Relaxed structures: amorphous Al0.9In0.1O0.91N0.39 on 4H-SiC

The learned potential PET-MAD made the insulator by melting and quenching. DFT then relaxed each cell, the stacks only partly.

A periodic stack with two interfaces, and hydrogen caps where the channel is cut (Al46C120H24In5N23O54Si120), relaxed in r2SCAN:
392
Lattice="9.2284 5.328 0 -9.2284 5.328 0 0 0 44.6044" pbc="T T T"
Si -9.215 5.332 0.021
Si 3.13 5.301 0.005
Si 1.593 7.926 -0.002
Si -4.572 7.952 0.013
Si 6.175 5.273 0.134
Si -1.515 2.664 0.337
C -4.592 4.419 0.532
C -1.518 4.449 0.547
C 0.036 1.778 0.64
C 1.576 4.414 0.576
C -6.136 7.093 0.63
C -3.029 7.074 0.59
C 0.029 7.055 0.629
C 6.175 7.086 0.637
C -1.504 9.752 0.643
C 1.539 9.755 0.606
C 4.641 4.407 0.68
C 3.141 7.069 0.667
Si -4.615 4.439 2.463
Si 1.551 4.44 2.49
Si 4.617 4.428 2.536
Si -1.538 4.454 2.515
Si -6.148 7.103 2.503
Si -3.067 7.093 2.478
Si 0.005 7.093 2.494
Si 3.086 7.1 2.519
Si -1.529 9.753 2.524
Si 1.535 9.762 2.494
Si 0.014 1.774 2.559
Si 6.147 7.102 2.563
C -1.538 0.888 3.142
C 1.538 0.888 3.142
C -6.152 3.552 3.142
C -3.076 3.552 3.142
C 0 3.552 3.142
C 3.076 3.552 3.142
C 6.152 3.552 3.142
C -4.614 6.216 3.142
C -1.538 6.216 3.142
C 1.538 6.216 3.142
C 4.614 6.216 3.142
C 0 8.88 3.142
Si -1.538 0.888 5.036
Si 1.538 0.888 5.036
Si -6.152 3.552 5.036
Si -3.076 3.552 5.036
Si 0 3.552 5.036
Si 3.076 3.552 5.036
Si 6.152 3.552 5.036
Si -4.614 6.216 5.036
Si -1.538 6.216 5.036
Si 1.538 6.216 5.036
Si 4.614 6.216 5.036
Si 0 8.88 5.036
C -3.076 1.776 5.666
C 0 1.776 5.666
C 3.076 1.776 5.666
C -7.69 4.44 5.666
C -4.614 4.44 5.666
C -1.538 4.44 5.666
C 1.538 4.44 5.666
C 4.614 4.44 5.666
C 7.69 4.44 5.666
C -3.076 7.104 5.666
C 0 7.104 5.666
C 3.076 7.104 5.666
Si -3.076 1.776 7.554
Si 0 1.776 7.554
Si 3.076 1.776 7.554
Si -7.69 4.44 7.554
Si -4.614 4.44 7.554
Si -1.538 4.44 7.554
Si 1.538 4.44 7.554
Si 4.614 4.44 7.554
Si 7.69 4.44 7.554
Si -3.076 7.104 7.554
Si 0 7.104 7.554
Si 3.076 7.104 7.554
C 0 0 8.178
C -4.614 2.664 8.178
C -1.538 2.664 8.178
C 1.538 2.664 8.178
C 4.614 2.664 8.178
C -6.152 5.328 8.178
C -3.076 5.328 8.178
C 0 5.328 8.178
C 3.076 5.328 8.178
C 6.152 5.328 8.178
C -1.538 7.992 8.178
C 1.538 7.992 8.178
Si 0 0 10.071
Si -4.614 2.664 10.071
Si -1.538 2.664 10.071
Si 1.538 2.664 10.071
Si 4.614 2.664 10.071
Si -6.152 5.328 10.071
Si -3.076 5.328 10.071
Si 0 5.328 10.071
Si 3.076 5.328 10.071
Si 6.152 5.328 10.071
Si -1.538 7.992 10.071
Si 1.538 7.992 10.071
C -3.076 1.776 10.702
C 0 1.776 10.702
C 3.076 1.776 10.702
C -7.69 4.44 10.702
C -4.614 4.44 10.702
C -1.538 4.44 10.702
C 1.538 4.44 10.702
C 4.614 4.44 10.702
C 7.69 4.44 10.702
C -3.076 7.104 10.702
C 0 7.104 10.702
C 3.076 7.104 10.702
H -3.076 1.776 11.772
H 0 1.776 11.772
H 3.076 1.776 11.772
H -7.69 4.44 11.772
H -4.614 4.44 11.772
H -1.538 4.44 11.772
H 1.538 4.44 11.772
H 4.614 4.44 11.772
H 7.69 4.44 11.772
H -3.076 7.104 11.772
H 0 7.104 11.772
H 3.076 7.104 11.772
H -3.076 1.776 15.632
H 0 1.776 15.632
H 3.076 1.776 15.632
H -7.69 4.44 15.632
H -4.614 4.44 15.632
H -1.538 4.44 15.632
H 1.538 4.44 15.632
H 4.614 4.44 15.632
H 7.69 4.44 15.632
H -3.076 7.104 15.632
H 0 7.104 15.632
H 3.076 7.104 15.632
C -3.076 1.776 16.702
C 0 1.776 16.702
C 3.076 1.776 16.702
C -7.69 4.44 16.702
C -4.614 4.44 16.702
C -1.538 4.44 16.702
C 1.538 4.44 16.702
C 4.614 4.44 16.702
C 7.69 4.44 16.702
C -3.076 7.104 16.702
C 0 7.104 16.702
C 3.076 7.104 16.702
Si 0 0 17.333
Si -4.614 2.664 17.333
Si -1.538 2.664 17.333
Si 1.538 2.664 17.333
Si 4.614 2.664 17.333
Si -6.152 5.328 17.333
Si -3.076 5.328 17.333
Si 0 5.328 17.333
Si 3.076 5.328 17.333
Si 6.152 5.328 17.333
Si -1.538 7.992 17.333
Si 1.538 7.992 17.333
C 0 0 19.227
C -4.614 2.664 19.227
C -1.538 2.664 19.227
C 1.538 2.664 19.227
C 4.614 2.664 19.227
C -6.152 5.328 19.227
C -3.076 5.328 19.227
C 0 5.328 19.227
C 3.076 5.328 19.227
C 6.152 5.328 19.227
C -1.538 7.992 19.227
C 1.538 7.992 19.227
Si -3.076 1.776 19.85
Si 0 1.776 19.85
Si 3.076 1.776 19.85
Si -7.69 4.44 19.85
Si -4.614 4.44 19.85
Si -1.538 4.44 19.85
Si 1.538 4.44 19.85
Si 4.614 4.44 19.85
Si 7.69 4.44 19.85
Si -3.076 7.104 19.85
Si 0 7.104 19.85
Si 3.076 7.104 19.85
C -3.076 1.776 21.738
C 0 1.776 21.738
C 3.076 1.776 21.738
C -7.69 4.44 21.738
C -4.614 4.44 21.738
C -1.538 4.44 21.738
C 1.538 4.44 21.738
C 4.614 4.44 21.738
C 7.69 4.44 21.738
C -3.076 7.104 21.738
C 0 7.104 21.738
C 3.076 7.104 21.738
Si -1.538 0.888 22.369
Si 1.538 0.888 22.369
Si -6.152 3.552 22.369
Si -3.076 3.552 22.369
Si 0 3.552 22.369
Si 3.076 3.552 22.369
Si 6.152 3.552 22.369
Si -4.614 6.216 22.369
Si -1.538 6.216 22.369
Si 1.538 6.216 22.369
Si 4.614 6.216 22.369
Si 0 8.88 22.369
C -1.538 0.888 24.262
C 1.538 0.888 24.262
C -6.152 3.552 24.262
C -3.076 3.552 24.262
C 0 3.552 24.262
C 3.076 3.552 24.262
C 6.152 3.552 24.262
C -4.614 6.216 24.262
C -1.538 6.216 24.262
C 1.538 6.216 24.262
C 4.614 6.216 24.262
C 0 8.88 24.262
Si -0.003 1.784 24.879
Si -4.614 4.438 24.919
Si -1.546 4.439 24.891
Si 1.531 4.439 24.883
Si 7.687 4.446 24.893
Si 4.604 4.452 24.896
Si -6.15 7.099 24.887
Si -3.074 7.101 24.909
Si -0.004 7.115 24.886
Si 3.064 7.104 24.912
Si 6.139 7.104 24.885
Si 1.535 9.768 24.888
C -0.037 7.143 26.744
C -0.02 1.813 26.771
C 3.072 1.775 26.776
C -4.63 4.434 26.84
C -1.569 4.439 26.784
C 1.485 4.437 26.76
C -7.718 4.469 26.775
C 4.565 4.477 26.79
C 7.669 4.488 26.784
C -3.085 7.118 26.815
C 3.011 7.114 26.807
C 6.105 7.113 26.757
Si -0.043 5.365 27.337
Si -0.013 0.059 27.35
Si -1.586 2.655 27.363
Si 1.531 2.674 27.388
Si 4.605 2.7 27.356
Si -6.177 5.325 27.407
Si 2.969 5.335 27.442
Si 6.114 5.359 27.401
Si -1.548 8.052 27.448
Si -3.079 5.334 27.475
Si 1.468 8.031 27.451
Si 4.553 7.955 27.458
O 0.037 0.195 29.033
O -1.75 2.54 29.013
O 1.692 2.595 29.021
O 4.607 2.817 29.011
O -0.09 5.562 28.962
O -6.242 5.257 29.09
O 6.086 5.399 29.066
N -2.953 5.272 29.239
N 2.768 5.29 29.18
N 4.512 7.878 29.203
N 1.383 8.123 29.189
N -1.53 8.178 29.166
Al -3.176 3.434 29.93
Al 3.26 3.57 30.035
Al 1.275 6.38 29.957
Al -1.585 6.455 29.967
Al -0.096 9.264 30.011
Al 4.157 6.186 30.109
Al 2.957 8.853 30.16
Al -1.488 1.207 30.32
Al 1.514 1.183 30.256
Al 6.251 3.888 30.293
In -4.59 6.218 30.366
O 0.062 1.818 31.126
N 2.992 2.027 31.115
O -7.763 4.623 31.058
N 4.551 4.638 31.099
N 7.726 4.787 31.12
O -4.697 4.18 31.188
O -0.206 6.342 31.157
O 2.765 7.109 31.158
O -2.999 7.524 31.166
N -2.457 2.549 31.495
O -2.507 5.33 32.293
Al -0.835 2.437 32.536
Al -3.406 3.8 32.461
Al -0.72 5.674 32.756
Al 2.924 2.061 32.935
Al -7.759 4.662 32.882
Al 4.457 4.679 32.929
Al -3.082 7.15 32.922
Al 7.627 4.775 32.959
Al 2.602 7.245 32.973
O 6.044 3.909 33.409
O -7.513 6.277 33.427
O 2.866 3.803 33.534
O -4.726 6.559 33.483
N 2.83 8.977 33.504
O -0.078 9.287 33.524
O 4.072 6.323 33.604
N 1.041 6.394 33.552
O -1.076 1.057 33.692
N -0.44 3.948 33.676
O -1.547 6.989 33.745
Al 1.317 4.629 34.23
Al -5.234 4.896 34.202
N -3.662 3.651 34.35
Al -0.063 7.715 34.312
Al 4.717 7.336 34.957
Al -1.851 3.797 35.088
Al -0.193 1.346 35.337
O 1.316 2.125 35.741
O -5.823 5.445 35.809
O 1.334 5.242 35.916
O 5.526 6.067 35.929
O -1.565 2.329 35.999
O -0.466 7.729 36.074
O 3.248 7.654 36.068
O 8.465 5.349 36.425
Al 2.842 1.774 36.452
O -1.539 4.986 36.451
O 4.213 3.015 36.575
Al -0.127 6.031 36.675
Al -5.832 3.978 36.796
Al 4.893 4.64 36.893
Al 2.447 6.252 36.927
Al 6.96 6.325 37.086
Al -1.114 9.089 37.173
O -4.152 3.877 37.378
N 6.457 4.413 37.842
Al -2.809 4.978 37.769
O -3.199 6.607 37.825
N 3.684 5.48 37.943
O 0.994 6.523 37.96
O -6.802 4.008 38.219
N -6.283 6.931 38.32
Al -4.517 7.575 38.281
O 0.036 2.983 38.481
O -0.167 8.822 38.613
O -2.609 1.928 38.684
In -4.603 2.752 39.145
Al 1.514 2.48 39.185
Al -6.52 5.38 39.315
O -2.289 4.531 39.432
Al 0.981 7.564 39.409
Al -1.367 2.999 39.461
Al 3.119 5.425 39.64
Al 6.137 4.343 39.715
Al -0.046 10.033 39.932
O 2.759 7.147 39.963
N -4.056 7.99 40.096
N 1.179 0.823 40.232
N 2.034 4.017 40.338
N -5.141 4.539 40.329
N 7.557 5.01 40.599
O 4.723 5.404 40.597
O 0.182 6.293 40.584
O 0.821 8.749 40.822
In -3.546 5.919 40.902
O -0.538 3.012 41.147
Al 0.452 4.621 41.254
In 3.568 3.191 41.521
Al 0.468 1.576 41.787
In 2.875 8.956 41.828
Al 0.197 7.393 42.039
Al 7.637 4.506 42.28
Al 4.742 6.028 42.252
O -2.983 5.283 42.813
O 1.478 2.541 42.92
O 0.118 5.322 42.889
O 4.712 7.678 42.911
N -1.282 8.147 42.857
O -0.232 0.292 42.961
O 3.374 5.187 42.974
O -6.267 5.395 42.953
N 1.721 7.694 42.974
O -4.51 7.901 43.017
O 6.181 5.306 43.062
Si -3.074 5.337 44.419
Si -6.158 5.331 44.549
Si 0.066 5.313 44.526
Si -1.474 7.96 44.53
Si 1.587 2.642 44.567
Si 4.63 7.955 44.568

A periodic stack with two interfaces, and hydrogen caps where the channel is cut (Al46C120H24In5N23O54Si120), relaxed in r2SCAN:
392
Lattice="9.2284 5.328 0 -9.2284 5.328 0 0 0 44.8714" pbc="T T T"
Si 1.546 2.625 0.037
Si -6.163 5.299 0.029
Si 0.06 5.331 0.045
Si 3.083 5.278 0.003
Si -1.533 7.966 0.083
Si 1.565 8.003 0.094
Si 0.009 10.628 0.076
C -4.586 4.4 0.49
C -1.509 4.422 0.54
C 0.006 1.753 0.636
C 1.556 4.402 0.639
C 4.623 4.385 0.582
C -3.086 7.076 0.575
C 3.081 7.069 0.615
C 6.168 7.071 0.606
C -6.167 7.059 0.671
C 0.018 7.096 0.676
C -1.523 9.738 0.659
C 1.546 9.757 0.686
Si 0 1.773 2.519
Si -7.689 4.442 2.549
Si -4.603 4.43 2.457
Si -1.537 4.435 2.475
Si 1.543 4.432 2.525
Si 4.617 4.427 2.488
Si -6.154 7.096 2.527
Si -3.084 7.097 2.486
Si 0.003 7.102 2.544
Si 3.082 7.096 2.509
Si 6.153 7.099 2.489
Si -1.54 9.766 2.533
C -1.538 0.888 3.142
C 1.538 0.888 3.142
C -6.152 3.552 3.142
C -3.076 3.552 3.142
C 0 3.552 3.142
C 3.076 3.552 3.142
C 6.152 3.552 3.142
C -4.614 6.216 3.142
C -1.538 6.216 3.142
C 1.538 6.216 3.142
C 4.614 6.216 3.142
C 0 8.88 3.142
Si -1.538 0.888 5.036
Si 1.538 0.888 5.036
Si -6.152 3.552 5.036
Si -3.076 3.552 5.036
Si 0 3.552 5.036
Si 3.076 3.552 5.036
Si 6.152 3.552 5.036
Si -4.614 6.216 5.036
Si -1.538 6.216 5.036
Si 1.538 6.216 5.036
Si 4.614 6.216 5.036
Si 0 8.88 5.036
C -3.076 1.776 5.666
C 0 1.776 5.666
C 3.076 1.776 5.666
C -7.69 4.44 5.666
C -4.614 4.44 5.666
C -1.538 4.44 5.666
C 1.538 4.44 5.666
C 4.614 4.44 5.666
C 7.69 4.44 5.666
C -3.076 7.104 5.666
C 0 7.104 5.666
C 3.076 7.104 5.666
Si -3.076 1.776 7.554
Si 0 1.776 7.554
Si 3.076 1.776 7.554
Si -7.69 4.44 7.554
Si -4.614 4.44 7.554
Si -1.538 4.44 7.554
Si 1.538 4.44 7.554
Si 4.614 4.44 7.554
Si 7.69 4.44 7.554
Si -3.076 7.104 7.554
Si 0 7.104 7.554
Si 3.076 7.104 7.554
C 0 0 8.178
C -4.614 2.664 8.178
C -1.538 2.664 8.178
C 1.538 2.664 8.178
C 4.614 2.664 8.178
C -6.152 5.328 8.178
C -3.076 5.328 8.178
C 0 5.328 8.178
C 3.076 5.328 8.178
C 6.152 5.328 8.178
C -1.538 7.992 8.178
C 1.538 7.992 8.178
Si 0 0 10.071
Si -4.614 2.664 10.071
Si -1.538 2.664 10.071
Si 1.538 2.664 10.071
Si 4.614 2.664 10.071
Si -6.152 5.328 10.071
Si -3.076 5.328 10.071
Si 0 5.328 10.071
Si 3.076 5.328 10.071
Si 6.152 5.328 10.071
Si -1.538 7.992 10.071
Si 1.538 7.992 10.071
C -3.076 1.776 10.702
C 0 1.776 10.702
C 3.076 1.776 10.702
C -7.69 4.44 10.702
C -4.614 4.44 10.702
C -1.538 4.44 10.702
C 1.538 4.44 10.702
C 4.614 4.44 10.702
C 7.69 4.44 10.702
C -3.076 7.104 10.702
C 0 7.104 10.702
C 3.076 7.104 10.702
H -3.076 1.776 11.772
H 0 1.776 11.772
H 3.076 1.776 11.772
H -7.69 4.44 11.772
H -4.614 4.44 11.772
H -1.538 4.44 11.772
H 1.538 4.44 11.772
H 4.614 4.44 11.772
H 7.69 4.44 11.772
H -3.076 7.104 11.772
H 0 7.104 11.772
H 3.076 7.104 11.772
H -3.076 1.776 15.632
H 0 1.776 15.632
H 3.076 1.776 15.632
H -7.69 4.44 15.632
H -4.614 4.44 15.632
H -1.538 4.44 15.632
H 1.538 4.44 15.632
H 4.614 4.44 15.632
H 7.69 4.44 15.632
H -3.076 7.104 15.632
H 0 7.104 15.632
H 3.076 7.104 15.632
C -3.076 1.776 16.702
C 0 1.776 16.702
C 3.076 1.776 16.702
C -7.69 4.44 16.702
C -4.614 4.44 16.702
C -1.538 4.44 16.702
C 1.538 4.44 16.702
C 4.614 4.44 16.702
C 7.69 4.44 16.702
C -3.076 7.104 16.702
C 0 7.104 16.702
C 3.076 7.104 16.702
Si 0 0 17.333
Si -4.614 2.664 17.333
Si -1.538 2.664 17.333
Si 1.538 2.664 17.333
Si 4.614 2.664 17.333
Si -6.152 5.328 17.333
Si -3.076 5.328 17.333
Si 0 5.328 17.333
Si 3.076 5.328 17.333
Si 6.152 5.328 17.333
Si -1.538 7.992 17.333
Si 1.538 7.992 17.333
C 0 0 19.227
C -4.614 2.664 19.227
C -1.538 2.664 19.227
C 1.538 2.664 19.227
C 4.614 2.664 19.227
C -6.152 5.328 19.227
C -3.076 5.328 19.227
C 0 5.328 19.227
C 3.076 5.328 19.227
C 6.152 5.328 19.227
C -1.538 7.992 19.227
C 1.538 7.992 19.227
Si -3.076 1.776 19.85
Si 0 1.776 19.85
Si 3.076 1.776 19.85
Si -7.69 4.44 19.85
Si -4.614 4.44 19.85
Si -1.538 4.44 19.85
Si 1.538 4.44 19.85
Si 4.614 4.44 19.85
Si 7.69 4.44 19.85
Si -3.076 7.104 19.85
Si 0 7.104 19.85
Si 3.076 7.104 19.85
C -3.076 1.776 21.738
C 0 1.776 21.738
C 3.076 1.776 21.738
C -7.69 4.44 21.738
C -4.614 4.44 21.738
C -1.538 4.44 21.738
C 1.538 4.44 21.738
C 4.614 4.44 21.738
C 7.69 4.44 21.738
C -3.076 7.104 21.738
C 0 7.104 21.738
C 3.076 7.104 21.738
Si -1.538 0.888 22.369
Si 1.538 0.888 22.369
Si -6.152 3.552 22.369
Si -3.076 3.552 22.369
Si 0 3.552 22.369
Si 3.076 3.552 22.369
Si 6.152 3.552 22.369
Si -4.614 6.216 22.369
Si -1.538 6.216 22.369
Si 1.538 6.216 22.369
Si 4.614 6.216 22.369
Si 0 8.88 22.369
C -1.538 0.888 24.262
C 1.538 0.888 24.262
C -6.152 3.552 24.262
C -3.076 3.552 24.262
C 0 3.552 24.262
C 3.076 3.552 24.262
C 6.152 3.552 24.262
C -4.614 6.216 24.262
C -1.538 6.216 24.262
C 1.538 6.216 24.262
C 4.614 6.216 24.262
C 0 8.88 24.262
Si -3.074 1.788 24.884
Si -0.003 1.778 24.892
Si 3.075 1.778 24.89
Si -7.697 4.449 24.898
Si -4.607 4.447 24.889
Si -1.542 4.445 24.892
Si 1.542 4.435 24.887
Si 4.61 4.448 24.878
Si 7.682 4.443 24.896
Si -3.077 7.101 24.89
Si -0.013 7.111 24.912
Si 3.08 7.101 24.912
C -3.079 1.841 26.751
C -0.012 1.79 26.776
C 3.078 1.791 26.791
C 1.542 4.434 26.779
C -7.715 4.478 26.797
C -4.605 4.476 26.771
C -1.534 4.475 26.781
C 4.595 4.476 26.757
C 7.646 4.47 26.785
C -3.092 7.117 26.778
C -0.036 7.138 26.838
C 3.077 7.113 26.84
Si 4.618 2.706 27.344
Si 1.526 2.637 27.442
Si -4.606 2.725 27.411
Si -1.532 2.703 27.415
Si -6.143 5.329 27.372
Si 0.023 5.341 27.36
Si 3.057 5.317 27.416
Si 6.105 5.424 27.401
Si 9.168 5.351 27.402
Si 1.524 8.028 27.421
Si -3.058 5.361 27.464
Si -1.613 8.046 27.459
O -4.446 2.921 29.05
O 4.716 2.853 29.008
O 0.13 5.14 29.016
O -6.017 5.313 29.029
O 1.557 8.083 28.998
O 3.033 5.031 29.13
O 8.928 5.421 29.054
N 5.961 5.588 29.105
O -1.916 8.201 29.099
N 1.504 2.525 29.183
N -1.501 2.762 29.159
N -2.942 5.419 29.232
Al 4.674 4.48 29.846
Al -1.347 4.485 29.877
Al -3.058 2.055 29.964
Al 1.546 4.245 30.014
Al -0.154 1.648 30.089
Al 7.503 4.545 30.12
Al -6.601 6.63 30.149
Al -3.294 7.137 30.137
Al -4.523 4.672 30.186
Al 1.234 8.301 30.645
O 7.512 6.29 31.027
N -4.917 6.508 31.007
O 5.875 4.054 31.138
O -0.454 8.947 31.094
O -0.075 3.958 31.153
O 1.177 1.097 31.262
O 0.839 6.692 31.32
N -3.676 3.378 31.435
O -2.241 6.689 31.579
N 2.389 9.256 31.642
N 2.679 3.718 31.755
O 3.928 6.508 31.887
Al -0.638 7.374 31.913
Al 3.769 8.262 32.163
In 6.052 5.846 32.53
Al -5.422 7.474 32.494
Al 0.969 3.891 32.57
Al -7.722 5.248 32.622
Al 3.144 5.234 32.836
Al -3.258 3.543 33.305
Al -2.661 6.728 33.377
O -6.269 6.154 33.456
O 4.618 4.914 33.729
N -0.917 7.334 33.735
O -4.062 7.794 33.709
O -5.055 3.476 33.838
N 0.04 10.449 33.814
N -2.43 1.965 33.911
O 0.37 2.838 33.861
N 1.579 5.215 33.858
N -3.177 5.183 34.217
Al -0.632 1.412 34.277
Al -5.131 5.177 34.501
Al 0.418 6.486 34.742
Al -0.645 8.97 34.66
Al 5.293 3.92 34.985
Al 1.014 3.921 35.139
O -2.227 9.111 35.588
Al -2.828 1.74 35.73
O 0.566 8.051 35.727
N 0.003 5.181 36.007
O -1.028 1.571 36.081
O -5.715 5.722 36.128
O 5.315 5.761 36.087
O 4.062 3.539 36.21
In -2.207 5.209 36.183
O 1.484 2.695 36.379
O -3.195 3.217 36.625
Al 3.178 2.122 36.773
N -2.68 6.861 37.317
Al 0.025 2.166 37.359
Al 4.321 5.054 37.367
Al 0.579 8.389 37.467
Al -2.368 8.667 37.481
Al 0.731 5.132 37.726
Al -6.106 5.112 37.888
O 2.542 4.968 38.132
O 1.838 9.345 38.099
Al -3.916 2.883 38.219
O -0.396 3.752 38.163
O -0.81 9.208 38.151
O 4.2 6.83 38.34
O 0.498 6.797 38.358
N -6.009 6.894 38.516
N 5.571 4.269 38.558
O -4.675 4.388 38.586
O 0.447 1.176 38.714
In -3.726 6.275 38.985
O -2.557 2.195 39.178
Al 3.22 5.985 39.573
Al 6.204 5.782 39.661
Al 1.807 1.912 39.82
Al -1.258 3.438 39.753
Al 0.187 10.381 39.879
Al 0.431 7.149 40.083
Al 4.633 3.502 40.2
O -2.4 4.703 40.212
O 0.338 3.212 40.55
O 1.83 6.16 40.62
N 4.61 5.413 40.698
N 7.732 5.532 40.704
N -3.387 7.465 40.78
O 2.982 2.993 40.874
N -7.525 5.875 41.023
N 0.356 8.731 41.012
O -0.726 6.392 41.187
Al -2.437 5.915 41.505
In -2.068 8.972 41.6
In 1.473 4.355 41.918
Al -7.834 4.529 42.248
Al -6.381 6.958 42.312
Al -1.432 0.874 42.451
Al 4.634 5.943 42.471
Al 0.127 7.266 42.538
N 6.275 5.253 43.111
O -2.88 5.381 43.098
O -1.433 2.452 43.188
O 3.139 5.223 43.208
O 4.583 7.579 43.163
O -4.931 7.659 43.207
O 1.619 2.643 43.251
O -6.437 5.337 43.261
O 0.351 5.596 43.295
O -1.348 7.899 43.307
O 1.459 8.2 43.305
O -0.028 10.61 43.265
Si -3.031 5.319 44.711
Si -1.523 2.622 44.812
Si 6.182 5.269 44.844
Si -4.669 7.906 44.79
Si 4.631 7.903 44.761
